Relaxed point defects in LiSi2N3 (Cmc21)

Each is one defect in a periodic cell, named by the atoms that it adds and removes. Nearby atoms may have rearranged, and its site needn't be the most stable one. Unless it was free, the lattice is the bulk crystal's, which may come from another functional.

N in place of one Li atom (Li15N49Si32, charge +1, atomic moments summing to 0.7 μB), loosely relaxed in r2SCAN+rVV10:
96
Lattice="0 -10.5479 0 -9.1908 -5.274 0 0 -5.274 -9.5423" pbc="T T T"
Li -4.615 -17.584 -9.536
Li -4.538 -12.335 -9.538
N -9.188 -16.994 -9.228
N -4.647 -14.361 -9.247
N -4.548 -9.05 -9.245
N -6.443 -16.531 -8.961
N -2.766 -16.519 -8.953
N -7.432 -13.859 -8.986
N -6.372 -11.264 -8.957
N -2.746 -11.217 -8.96
N -1.745 -8.576 -8.982
N -7.304 -19.168 -8.946
N -1.959 -13.819 -8.907
Si -7.676 -8.776 -7.253
Li -9.187 -16.663 -7.185
Si -6.124 -16.677 -7.241
Si -7.672 -14.032 -7.242
Li -4.585 -14.015 -7.191
Si -1.532 -14.025 -7.243
Si -6.103 -11.408 -7.223
Si -3.055 -11.389 -7.24
Li -4.597 -8.734 -7.175
Si -1.51 -8.748 -7.24
Si -3.071 -6.117 -7.228
N -9.188 -14.629 -6.861
N -4.577 -11.992 -6.859
Li -9.186 -11.314 -6.87
N -4.594 -6.715 -6.867
N -0.01 -4.066 -6.841
N -7.373 -17.719 -6.585
N -6.422 -15.07 -6.581
N -2.788 -15.072 -6.569
N -7.373 -12.445 -6.568
N -1.804 -12.42 -6.573
N -6.411 -9.815 -6.579
N -2.768 -9.778 -6.582
N -1.802 -7.155 -6.57
Si -7.657 -17.608 -4.868
Li -9.188 -15.019 -4.868
Si -6.13 -14.967 -4.853
Si -3.087 -14.955 -4.852
Si -1.524 -12.317 -4.86
Si -6.105 -9.696 -4.859
Si -3.06 -9.68 -4.855
Si -7.669 -12.335 -4.83
Li -4.585 -12.348 -4.805
Li -4.587 -7.074 -4.814
Si -1.514 -7.043 -4.837
Li -0.004 -4.387 -4.783
N -9.181 -17.019 -4.467
N -4.614 -14.369 -4.453
N -9.184 -11.703 -4.495
N -4.583 -9.093 -4.468
N -1.831 -13.916 -4.203
N -6.408 -11.307 -4.189
N -2.783 -11.277 -4.198
N -7.363 -8.661 -4.212
N -1.757 -8.667 -4.162
N -6.391 -6.023 -4.206
N -2.77 -6.014 -4.187
N -7.436 -13.963 -4.147
Li -9.18 -16.869 -2.497
Si -6.145 -11.438 -2.462
Si -3.122 -11.403 -2.486
Si -7.653 -8.789 -2.499
Si -6.046 -6.152 -2.497
Si -3.032 -6.143 -2.46
Si -1.534 -3.493 -2.49
Si -7.607 -14.108 -2.406
Li -4.569 -14.026 -2.394
Li -9.185 -11.356 -2.403
Li -4.618 -8.76 -2.403
Si -1.582 -8.799 -2.431
N -4.624 -12.015 -2.072
N -4.543 -6.744 -2.075
N 0 -4.042 -2.1
N -0.004 -9.583 -1.928
N -7.293 -7.195 -1.859
N -6.365 -15.119 -1.785
N -7.42 -12.49 -1.8
N -1.863 -12.441 -1.842
N -6.445 -9.843 -1.811
N -2.844 -9.798 -1.809
N -1.756 -7.189 -1.801
N -2.75 -4.541 -1.808
N -0.404 -10.257 -0.642
Si -7.538 -7.005 -0.166
Si -7.678 -12.333 -0.055
Si -6.158 -9.676 -0.091
Si -3.099 -9.642 -0.063
Si -1.521 -7.03 -0.051
N -9.141 -6.247 -0.097
Si -6.071 -4.377 -0.054
Si -3.031 -4.367 -0.086
Si -1.585 -1.715 -0.146
Li -9.188 -9.704 -0.043

N in place of one Li atom (Li15N49Si32, charge -1, atomic moments summing to 0.7 μB), loosely relaxed in r2SCAN+rVV10:
96
Lattice="0 -10.5479 0 -9.1908 -5.274 0 0 -5.274 -9.5423" pbc="T T T"
N -4.582 -14.362 -9.266
N -0.001 -11.698 -9.254
N -4.609 -9.087 -9.266
N -7.332 -19.138 -8.95
N -6.414 -16.537 -8.984
N -2.759 -16.52 -8.958
N -7.335 -13.896 -8.993
N -1.858 -13.865 -8.95
N -2.778 -11.263 -8.985
N -6.432 -11.246 -8.958
N -1.854 -8.624 -8.993
N 0 -6.812 -8.726
Si -6.127 -16.67 -7.261
Si -7.659 -14.019 -7.268
Si -1.508 -14.032 -7.263
Si -3.062 -11.396 -7.262
Si -7.681 -8.758 -7.264
Si -1.53 -8.745 -7.269
Li -4.584 -14.008 -7.208
Si -6.115 -11.389 -7.243
Li -0.001 -11.356 -7.179
Li -4.608 -8.733 -7.208
Si -3.075 -6.115 -7.243
N -9.19 -14.6 -6.88
N -4.587 -11.981 -6.877
N -4.602 -6.707 -6.877
Li -0.001 -6.074 -6.873
N -9.19 -9.334 -6.813
N -7.38 -17.702 -6.588
N -6.408 -15.07 -6.6
N -2.771 -15.067 -6.585
N -7.332 -12.442 -6.568
N -1.811 -12.429 -6.588
N -6.418 -9.793 -6.585
N -2.782 -9.796 -6.6
N -1.858 -7.17 -6.568
Si -7.671 -17.576 -4.866
Si -6.104 -14.943 -4.877
Si -3.062 -14.94 -4.865
Si -7.646 -12.317 -4.862
Si -1.521 -12.303 -4.866
Si -6.13 -9.666 -4.865
Si -3.088 -9.669 -4.877
Si -1.545 -7.044 -4.862
Li -4.594 -12.331 -4.811
Li -4.595 -7.057 -4.81
Li 0.001 -4.389 -4.768
Li -9.19 -14.939 -4.704
N -4.583 -14.354 -4.485
N -0.001 -11.716 -4.481
N -4.608 -9.08 -4.484
N 0 -6.452 -4.528
N -6.408 -16.543 -4.206
N -7.323 -13.893 -4.21
N -1.812 -13.905 -4.201
N -6.414 -11.263 -4.197
N -2.785 -11.27 -4.207
N -7.379 -8.63 -4.201
N -1.868 -8.621 -4.21
N -2.776 -5.989 -4.197
Si -7.662 -14.032 -2.493
Si -6.116 -11.402 -2.474
Si -3.067 -11.4 -2.475
Si -7.66 -8.766 -2.473
Si -1.528 -8.759 -2.493
Si -6.123 -6.125 -2.475
Si -3.074 -6.128 -2.474
Si -1.529 -3.492 -2.473
Li -4.599 -14.018 -2.41
Li -0.001 -11.324 -2.406
Li -4.592 -8.744 -2.41
Li -0.001 -6.119 -2.418
N 0.001 -9.323 -2.306
N -4.593 -11.991 -2.096
N -4.597 -6.717 -2.097
N 0.001 -4.081 -2.099
N -6.417 -15.073 -1.819
N -1.836 -12.46 -1.814
N -7.376 -12.434 -1.82
N -6.404 -9.804 -1.825
N -2.773 -9.8 -1.82
N -7.355 -7.185 -1.813
N -1.814 -7.161 -1.82
N -2.786 -4.531 -1.825
N -0.001 -0.598 -0.343
Si -7.676 -12.312 -0.09
Si -6.105 -9.668 -0.1
Si -3.042 -9.653 -0.09
Si -7.678 -6.981 -0.083
Si -1.517 -7.039 -0.09
Si -6.149 -4.378 -0.09
Si -3.086 -4.394 -0.1
Si -1.513 -1.707 -0.083
Li -4.592 -12.332 -0.023
Li -4.597 -7.058 -0.024
Li 0.001 -4.407 -0.015

N in place of one Li atom (Li15N49Si32, charge -3, atomic moments summing to 0.7 μB), loosely relaxed in r2SCAN+rVV10:
96
Lattice="0 -10.5479 0 -9.1908 -5.274 0 0 -5.274 -9.5423" pbc="T T T"
N -4.539 -14.401 -9.264
N -0.001 -11.686 -9.264
N -4.651 -9.119 -9.264
N -6.399 -16.553 -8.992
N -7.278 -13.917 -9.028
N -2.795 -11.28 -8.992
N -1.908 -8.648 -9.024
N -7.349 -19.134 -8.94
N -2.703 -16.544 -8.939
N -1.842 -13.86 -8.938
N -6.481 -11.269 -8.942
N -9.185 -12.614 -8.361
Si -7.795 -13.925 -7.353
Si -6.143 -16.632 -7.259
Si -1.508 -14.028 -7.252
Si -3.049 -11.362 -7.259
Si -7.68 -8.753 -7.253
Si -1.409 -8.665 -7.344
Li -4.619 -14.001 -7.213
Si -6.119 -11.39 -7.246
Li -0.001 -11.368 -7.162
Li -4.578 -8.725 -7.214
Si -3.07 -6.117 -7.245
N -4.577 -11.957 -6.879
N -4.615 -6.679 -6.88
Li -0.003 -6.058 -6.93
N -0.002 -9.435 -6.762
N -9.189 -9.316 -6.783
N -7.381 -17.696 -6.584
N -2.774 -15.06 -6.579
N -6.444 -15.04 -6.622
N -1.811 -12.423 -6.583
N -6.413 -9.785 -6.58
N -2.753 -9.768 -6.619
N -7.285 -12.443 -6.521
N -1.908 -7.175 -6.52
Si -7.669 -17.58 -4.858
Si -6.124 -14.937 -4.912
Si -3.069 -14.939 -4.862
Si -7.641 -12.319 -4.852
Si -1.523 -12.307 -4.857
Si -6.123 -9.665 -4.862
Si -3.07 -9.665 -4.908
Si -1.551 -7.047 -4.852
Li -4.595 -12.326 -4.825
Li -4.595 -7.051 -4.824
Li -9.189 -14.961 -4.703
Li 0.001 -4.393 -4.74
N -4.596 -14.357 -4.497
N -0.001 -11.745 -4.458
N -4.597 -9.082 -4.495
N -0.001 -6.461 -4.51
N -6.411 -16.539 -4.208
N -7.313 -13.889 -4.195
N -1.824 -13.909 -4.194
N -6.409 -11.258 -4.185
N -2.781 -11.267 -4.207
N -7.367 -8.634 -4.195
N -1.878 -8.618 -4.194
N -2.781 -5.985 -4.185
Si -7.658 -14.036 -2.491
Si -6.103 -11.403 -2.468
Si -3.038 -11.421 -2.459
Si -7.653 -8.757 -2.455
Si -1.531 -8.764 -2.49
Si -6.151 -6.145 -2.462
Si -3.085 -6.13 -2.467
Si -1.536 -3.484 -2.454
Li -4.615 -14.028 -2.411
Li 0 -11.353 -2.385
Li -4.576 -8.755 -2.409
Li -0.001 -6.128 -2.408
N -9.189 -14.585 -2.335
N -4.581 -11.998 -2.096
N -9.19 -9.374 -2.118
N -4.608 -6.724 -2.098
N -6.43 -15.084 -1.812
N -1.825 -12.468 -1.809
N -7.368 -12.436 -1.814
N -6.383 -9.809 -1.829
N -2.758 -9.811 -1.811
N -7.364 -7.191 -1.813
N -1.823 -7.165 -1.814
N -2.806 -4.535 -1.828
N -9.189 -5.846 -0.399
Si -7.672 -12.309 -0.084
Si -6.075 -9.676 -0.098
Si -2.993 -9.692 -0.073
Si -1.521 -7.036 -0.084
Si -6.195 -4.414 -0.075
Si -3.116 -4.402 -0.096
Li -4.544 -12.354 -0.009
Li -4.646 -7.083 -0.011
Si -7.879 -6.964 -0.023
Li 0.001 -4.362 -0.026
Si -1.305 -1.692 -0.017

N in place of one Si atom (Li16N49Si31, charge +1), loosely relaxed in r2SCAN+rVV10:
96
Lattice="0 -10.5479 0 -9.1908 -5.274 0 0 -5.274 -9.5423" pbc="T T T"
N -4.586 -14.365 -9.2
N -0.021 -11.713 -9.219
N -4.617 -9.089 -9.218
N -0.009 -6.464 -9.226
N -6.392 -16.58 -8.981
N -2.778 -16.562 -8.983
N -7.379 -13.94 -8.972
N -1.766 -13.929 -8.987
N -6.432 -11.307 -8.978
N -2.81 -11.295 -8.98
N -1.831 -8.654 -8.984
N -7.418 -19.207 -8.802
Si -6.087 -16.739 -7.281
Si -7.69 -14.077 -7.253
Si -1.395 -13.987 -7.286
Si -6.185 -11.393 -7.269
Si -3.093 -11.385 -7.252
Si -1.529 -8.778 -7.258
Si -3.017 -6.132 -7.256
Li -9.164 -11.391 -7.176
Li -0.019 -11.372 -7.166
N -7.655 -8.749 -7.238
Li -4.59 -8.73 -7.157
Li -4.601 -13.993 -7.118
N -0.017 -9.374 -6.868
N -8.927 -9.242 -6.903
N -4.645 -11.884 -6.822
N -4.554 -6.682 -6.844
N -7.385 -17.88 -6.662
N -6.52 -9.695 -6.663
N -6.497 -15.186 -6.582
N -2.562 -15.106 -6.587
N -7.381 -12.471 -6.584
N -1.825 -12.439 -6.6
N -2.782 -9.801 -6.595
N -1.795 -7.187 -6.593
Si -7.697 -17.647 -4.87
Si -6.128 -14.997 -4.878
Si -3.023 -14.962 -4.888
Si -7.676 -12.342 -4.856
Si -1.54 -12.31 -4.868
Si -6.177 -9.661 -4.869
Si -3.093 -9.68 -4.877
Si -1.528 -7.057 -4.865
Li -4.618 -12.324 -4.783
Li -0.011 -9.703 -4.806
Li -4.585 -7.052 -4.793
Li -9.172 -9.715 -4.741
N -4.582 -14.388 -4.6
N -0.004 -11.72 -4.535
N -4.636 -9.094 -4.546
N -0.004 -6.468 -4.481
N -7.354 -13.933 -4.185
N -6.445 -11.274 -4.205
N -2.79 -11.276 -4.207
N -7.42 -8.666 -4.185
N -1.846 -8.647 -4.198
N -6.432 -6.047 -4.212
N -2.771 -6.006 -4.205
N -1.804 -3.362 -4.198
Si -7.682 -14.06 -2.462
Li -4.608 -14.036 -2.455
Si -6.129 -11.422 -2.465
Si -3.079 -11.409 -2.479
Si -7.685 -8.793 -2.451
Si -1.545 -8.773 -2.475
Si -6.144 -6.154 -2.467
Si -3.085 -6.132 -2.482
Si -1.533 -3.499 -2.468
Li -0.009 -11.389 -2.446
Li -4.61 -8.755 -2.449
Li -0.017 -6.128 -2.405
N -4.601 -12.022 -2.12
N -0.019 -9.37 -2.099
N -4.61 -6.731 -2.108
N -0.017 -4.111 -2.082
N -6.446 -15.097 -1.771
N -7.374 -12.482 -1.755
N -1.811 -12.439 -1.823
N -6.407 -9.818 -1.806
N -2.807 -9.804 -1.813
N -7.4 -7.188 -1.812
N -1.825 -7.166 -1.818
N -2.811 -4.526 -1.822
Li -9.189 -15.009 -0.054
Li -4.583 -12.354 -0.06
Si -6.105 -9.686 -0.077
Si -3.066 -9.682 -0.078
Si -7.69 -7.068 -0.089
Si -1.533 -7.036 -0.098
Si -3.098 -4.409 -0.091
Si -1.526 -1.779 -0.096
Si -7.695 -12.309 -0.026
Li -4.606 -7.075 -0.049
Si -6.129 -4.426 -0.033
Li -0.018 -4.431 -0.023

N in place of one Si atom (Li16N49Si31, charge -1), loosely relaxed in r2SCAN+rVV10:
96
Lattice="0 -10.5479 0 -9.1908 -5.274 0 0 -5.274 -9.5423" pbc="T T T"
Li -4.604 -12.339 -9.532
N -4.602 -14.392 -9.273
N -0.012 -11.691 -9.285
N -4.618 -9.083 -9.277
N -7.499 -19.245 -9.158
N -9.186 -11.73 -9.241
N -6.426 -16.574 -8.978
N -2.773 -16.556 -8.972
N -7.378 -13.925 -8.971
N -1.833 -13.913 -8.986
N -6.389 -11.303 -8.968
N -2.774 -11.27 -8.983
N -1.826 -8.648 -8.973
Si -1.69 -13.987 -7.282
Si -3.078 -11.415 -7.258
Si -3.103 -6.159 -7.254
Si -6.181 -16.702 -7.236
Li -9.154 -16.645 -7.227
Li -4.632 -14.093 -7.216
Si -7.652 -14.043 -7.236
Li -9.135 -11.493 -7.178
Si -6.046 -11.414 -7.23
Si -1.531 -8.783 -7.244
Li -4.708 -8.735 -7.235
N -8.121 -8.962 -7.146
N -4.537 -12.152 -6.937
N 0.001 -9.344 -6.862
N -4.623 -6.715 -6.868
N -0.053 -4.048 -6.914
N -7.493 -17.524 -6.566
N -2.78 -15.099 -6.58
N -6.37 -15.044 -6.594
N -7.352 -12.443 -6.587
N -1.778 -12.432 -6.581
N -2.791 -9.821 -6.585
N -1.831 -7.173 -6.595
N -6.101 -9.91 -6.534
Si -7.67 -17.583 -4.893
Si -6.117 -14.959 -4.86
Si -7.64 -12.31 -4.862
Si -6.06 -9.691 -4.889
Si -3.082 -9.673 -4.853
Si -1.517 -7.048 -4.872
Li -9.168 -14.994 -4.776
Si -3.083 -14.962 -4.843
Li -4.6 -12.355 -4.828
Si -1.51 -12.308 -4.835
Li -4.62 -7.081 -4.792
Li -9.138 -9.696 -4.564
N -4.592 -14.369 -4.46
N -9.184 -11.708 -4.522
N -0.006 -11.753 -4.402
N -4.565 -9.075 -4.37
N -7.37 -13.915 -4.199
N -6.399 -11.29 -4.179
N -2.788 -11.288 -4.205
N -7.35 -8.646 -4.227
N -1.797 -8.649 -4.217
N -6.406 -6.006 -4.19
N -2.773 -6.014 -4.205
N -1.814 -3.379 -4.213
Si -7.65 -14.042 -2.458
Si -6.127 -11.403 -2.471
Si -3.081 -11.415 -2.478
Si -7.64 -8.756 -2.502
Si -1.511 -8.778 -2.494
Si -6.11 -6.124 -2.472
Si -3.076 -6.141 -2.478
Si -1.52 -3.496 -2.477
Li -9.175 -16.671 -2.4
Li -4.616 -14.027 -2.368
Li -9.173 -11.396 -2.385
Li -4.602 -8.746 -2.373
N -9.188 -14.647 -2.132
N -4.599 -11.991 -2.075
N -9.177 -9.356 -2.14
N -4.589 -6.724 -2.08
N -6.389 -15.084 -1.827
N -1.819 -12.45 -1.812
N -7.396 -12.42 -1.84
N -6.415 -9.802 -1.812
N -2.76 -9.817 -1.823
N -7.367 -7.17 -1.81
N -1.815 -7.179 -1.83
N -2.769 -4.539 -1.821
Li -9.151 -14.981 -0.115
Si -7.687 -12.361 -0.08
Si -6.136 -9.707 -0.089
Si -3.087 -9.701 -0.115
Si -7.645 -7.042 -0.08
Si -1.518 -7.017 -0.111
Si -6.178 -4.395 -0.057
Si -3.098 -4.398 -0.095
Si -1.519 -1.775 -0.086
Li -4.635 -12.343 -0.016
Li -9.178 -9.691 -0.042

N in place of one Si atom (Li16N49Si31, charge -3, atomic moments summing to 1.4 μB), loosely relaxed in r2SCAN+rVV10:
96
Lattice="0 -10.5479 0 -9.1908 -5.274 0 0 -5.274 -9.5423" pbc="T T T"
Li -9.066 -20.17 -9.469
Li -4.588 -12.334 -9.521
N -7.364 -19.204 -9.257
N -9.174 -16.971 -9.33
N -4.596 -14.373 -9.29
N -9.168 -11.726 -9.253
N -4.559 -9.099 -9.277
N -2.763 -16.558 -8.965
N -6.401 -16.539 -8.98
N -7.368 -13.914 -8.972
N -1.865 -13.913 -8.969
N -6.365 -11.297 -8.986
N -2.74 -11.282 -8.965
N -1.786 -8.649 -8.963
N -8.94 -19.256 -7.439
Li -4.762 -8.726 -7.253
Li -9.11 -16.833 -7.245
Si -6.157 -16.678 -7.223
Li -4.599 -14.051 -7.243
Si -7.627 -14.037 -7.228
Si -1.571 -14.05 -7.24
Li -9.127 -11.496 -7.193
Si -6.077 -11.362 -7.227
Si -3.068 -11.433 -7.239
Si -1.505 -8.794 -7.229
Si -3.088 -6.142 -7.238
N -9.162 -14.634 -6.857
N -4.563 -12.105 -6.934
N -4.602 -6.732 -6.885
N -2.876 -15.075 -6.59
N -6.311 -14.996 -6.597
N -7.363 -12.434 -6.578
N -6.207 -9.854 -6.576
N -2.77 -9.828 -6.574
N -1.814 -7.182 -6.579
N -0.185 -4.393 -6.602
N -7.412 -17.487 -6.545
N -1.826 -12.46 -6.549
Si -7.649 -17.584 -4.923
Si -6.097 -14.951 -4.852
Si -3.084 -14.958 -4.853
Si -6.086 -9.673 -4.942
Si -1.503 -7.057 -4.853
Li -9.141 -15.014 -4.776
Li -4.601 -12.351 -4.847
Si -7.64 -12.318 -4.846
Si -1.503 -12.326 -4.838
Si -3.081 -9.681 -4.85
Li -4.627 -7.092 -4.834
Li -9.118 -9.739 -4.656
N -9.186 -17.041 -4.397
N -4.58 -14.36 -4.416
N -9.178 -11.772 -4.425
N -4.573 -9.083 -4.4
N -7.351 -13.921 -4.188
N -6.386 -11.276 -4.204
N -2.777 -11.291 -4.192
N -1.8 -8.661 -4.203
N -7.339 -8.635 -4.215
N -6.379 -6.005 -4.19
N -2.767 -6.017 -4.202
N -1.829 -3.379 -4.185
Si -6.116 -11.384 -2.494
Si -3.069 -11.413 -2.47
Si -1.487 -8.79 -2.48
Si -7.631 -8.743 -2.509
Si -3.054 -6.151 -2.473
Si -6.081 -6.126 -2.486
Si -1.506 -3.501 -2.474
Li -9.153 -16.661 -2.391
Si -7.616 -14.032 -2.421
Li -4.588 -14.021 -2.374
Li -9.159 -11.401 -2.357
Li -4.588 -8.75 -2.394
N -9.16 -14.647 -2.111
N -4.592 -11.977 -2.072
N -9.161 -9.338 -2.118
N -4.567 -6.739 -2.076
N -6.326 -15.088 -1.859
N -7.384 -12.379 -1.874
N -1.818 -12.458 -1.799
N -6.398 -9.785 -1.824
N -2.749 -9.821 -1.815
N -7.348 -7.157 -1.813
N -1.807 -7.196 -1.822
N -2.735 -4.557 -1.805
Si -7.636 -12.356 -0.093
Si -6.125 -9.689 -0.097
Si -3.074 -9.69 -0.099
Si -1.496 -7.05 -0.095
Si -7.626 -7.028 -0.083
Si -6.122 -4.385 -0.087
Si -3.047 -4.416 -0.079
Si -1.504 -1.767 -0.077
Li -4.638 -12.352 0
Li -9.155 -9.701 -0.029

N in place of one Si atom (Li16N49Si31, charge -5), loosely relaxed in r2SCAN+rVV10:
96
Lattice="0 -10.5479 0 -9.1908 -5.274 0 0 -5.274 -9.5423" pbc="T T T"
Li -4.602 -17.598 -9.539
Li -9.15 -14.955 -9.537
Li -4.593 -12.306 -9.53
N -9.163 -16.957 -9.334
N -4.552 -14.351 -9.337
N -9.158 -11.81 -9.286
N -4.574 -9.09 -9.32
N -7.358 -19.175 -9.185
N -6.362 -16.519 -9.011
N -2.742 -16.535 -8.973
N -7.318 -13.907 -8.983
N -6.402 -11.267 -9.003
N -2.761 -11.268 -8.99
N -1.817 -8.643 -8.972
N -1.807 -13.892 -8.93
Li -8.78 -20.215 -8.485
Li -9.095 -17.283 -7.285
Si -6.101 -16.626 -7.253
Li -4.588 -14 -7.296
Si -3.126 -11.398 -7.263
Li -4.799 -8.695 -7.288
Si -1.527 -14.099 -7.154
Si -7.608 -14.032 -7.24
Li -9.155 -11.781 -7.239
Si -6.126 -11.333 -7.243
Si -1.535 -8.784 -7.237
Si -3.058 -6.089 -7.237
N -4.622 -12.071 -6.986
N -9.167 -14.553 -6.88
N -4.571 -6.726 -6.929
N -0.419 -4.846 -6.835
N -9.165 -19.16 -6.557
N -7.345 -17.401 -6.581
N -2.994 -15.013 -6.582
N -6.26 -14.949 -6.619
N -7.361 -12.431 -6.583
N -1.968 -12.411 -6.575
N -6.22 -9.833 -6.574
N -2.818 -9.792 -6.598
N -1.847 -7.19 -6.579
Si -7.689 -17.629 -5.001
Li -9.116 -9.739 -5.015
Si -6.087 -14.956 -4.864
Si -3.105 -14.943 -4.853
Li -4.578 -12.354 -4.883
Si -1.471 -12.361 -4.928
Si -7.638 -12.315 -4.856
Si -6.085 -9.671 -4.941
Si -3.079 -9.677 -4.861
Li -4.635 -7.096 -4.873
Si -1.491 -7.025 -4.875
Li -9.143 -15.012 -4.764
N -9.183 -17.022 -4.415
N -4.595 -14.361 -4.364
N -9.163 -11.807 -4.376
N -4.574 -9.086 -4.398
N -7.329 -13.914 -4.219
N -1.852 -13.921 -4.19
N -6.372 -11.283 -4.213
N -2.756 -11.279 -4.206
N -7.32 -8.638 -4.221
N -1.823 -8.633 -4.222
N -6.385 -6.011 -4.215
N -2.766 -6.005 -4.209
Si -7.625 -14.026 -2.466
Si -6.103 -11.381 -2.503
Si -3.047 -11.396 -2.495
Si -1.475 -8.772 -2.506
Si -7.634 -8.742 -2.535
Si -6.086 -6.116 -2.517
Si -3.044 -6.143 -2.482
Si -1.497 -3.49 -2.5
Li -9.153 -16.636 -2.411
Li -4.589 -14.01 -2.359
Li -9.15 -11.385 -2.356
Li -4.57 -8.739 -2.39
N -9.153 -14.639 -2.229
N -4.575 -11.955 -2.08
N -9.158 -9.317 -2.094
N -4.566 -6.713 -2.084
N -6.351 -15.079 -1.869
N -7.361 -12.389 -1.873
N -1.82 -12.453 -1.812
N -6.392 -9.779 -1.844
N -2.721 -9.808 -1.823
N -7.331 -7.16 -1.837
N -1.805 -7.189 -1.814
N -2.727 -4.547 -1.82
Si -7.625 -12.348 -0.089
Si -6.084 -9.675 -0.125
Si -2.999 -9.657 -0.094
Si -1.488 -7.056 -0.073
Si -7.621 -7.037 -0.118
Si -6.153 -4.361 -0.106
Si -3.056 -4.41 -0.103
Si -1.505 -1.765 -0.093

N in place of one Si atom (Li16N49Si31, charge -2, atomic moments summing to 0.7 μB), loosely relaxed in r2SCAN+rVV10:
96
Lattice="0 -10.5479 0 -9.1908 -5.274 0 0 -5.274 -9.5423" pbc="T T T"
Li -4.595 -12.34 -9.515
N -9.176 -16.956 -9.335
N -4.585 -14.391 -9.272
N -4.585 -9.098 -9.276
N -7.436 -19.237 -9.231
N -9.169 -11.729 -9.244
N -6.405 -16.567 -8.977
N -2.76 -16.562 -8.96
N -7.364 -13.926 -8.967
N -1.819 -13.928 -8.96
N -6.373 -11.302 -8.979
N -2.753 -11.284 -8.968
N -1.802 -8.65 -8.965
N -8.688 -19.077 -7.368
Li -9.115 -16.756 -7.247
Si -6.161 -16.698 -7.227
Li -4.62 -14.061 -7.222
Si -7.631 -14.045 -7.228
Si -1.667 -14.031 -7.236
Li -9.091 -11.435 -7.165
Si -6.073 -11.37 -7.223
Si -3.075 -11.422 -7.244
Si -1.507 -8.792 -7.236
Li -4.753 -8.748 -7.236
Si -3.094 -6.166 -7.241
N -9.168 -14.642 -6.863
N -4.556 -12.113 -6.929
N -4.608 -6.741 -6.875
N -0.107 -4.176 -6.749
N -2.849 -15.1 -6.575
N -6.329 -15.027 -6.595
N -1.81 -12.451 -6.56
N -7.358 -12.444 -6.582
N -6.212 -9.871 -6.561
N -2.774 -9.824 -6.579
N -1.811 -7.18 -6.582
N -7.42 -17.497 -6.508
Si -7.649 -17.582 -4.878
Si -6.106 -14.954 -4.856
Si -7.631 -12.316 -4.856
Si -6.082 -9.682 -4.932
Si -3.084 -9.68 -4.852
Si -1.507 -7.055 -4.857
Li -9.152 -15.011 -4.777
Si -3.088 -14.97 -4.836
Li -4.602 -12.349 -4.834
Si -1.506 -12.32 -4.829
Li -4.623 -7.094 -4.811
Li -9.096 -9.727 -4.676
N -9.176 -11.744 -4.474
N -4.586 -14.363 -4.434
N 0.001 -11.766 -4.391
N -4.573 -9.085 -4.394
N -7.362 -13.922 -4.198
N -6.387 -11.283 -4.192
N -2.781 -11.292 -4.196
N -1.798 -8.659 -4.212
N -7.344 -8.644 -4.206
N -6.383 -6 -4.178
N -2.771 -6.024 -4.196
N -1.814 -3.391 -4.205
Si -7.623 -14.042 -2.451
Si -6.114 -11.397 -2.487
Si -3.066 -11.42 -2.472
Si -7.631 -8.754 -2.495
Si -1.495 -8.788 -2.49
Si -3.057 -6.158 -2.468
Si -6.087 -6.127 -2.471
Si -1.505 -3.505 -2.477
Li -9.159 -16.672 -2.392
Li -4.597 -14.026 -2.365
Li -9.158 -11.398 -2.357
Li -4.591 -8.754 -2.386
N -9.168 -14.65 -2.133
N -4.588 -11.985 -2.073
N -9.164 -9.348 -2.116
N -4.571 -6.739 -2.071
N -6.347 -15.088 -1.85
N -7.376 -12.407 -1.866
N -1.81 -12.461 -1.803
N -6.397 -9.8 -1.815
N -2.744 -9.826 -1.814
N -7.351 -7.165 -1.806
N -1.806 -7.199 -1.816
N -2.745 -4.556 -1.812
Li -9.106 -14.958 -0.079
Si -7.654 -12.369 -0.102
Si -6.121 -9.705 -0.089
Si -3.066 -9.701 -0.101
Si -7.626 -7.041 -0.075
Si -1.494 -7.036 -0.094
Si -6.152 -4.393 -0.075
Si -3.067 -4.413 -0.085
Si -1.503 -1.775 -0.078
Li -4.627 -12.353 -0.004
Li -9.158 -9.696 -0.035
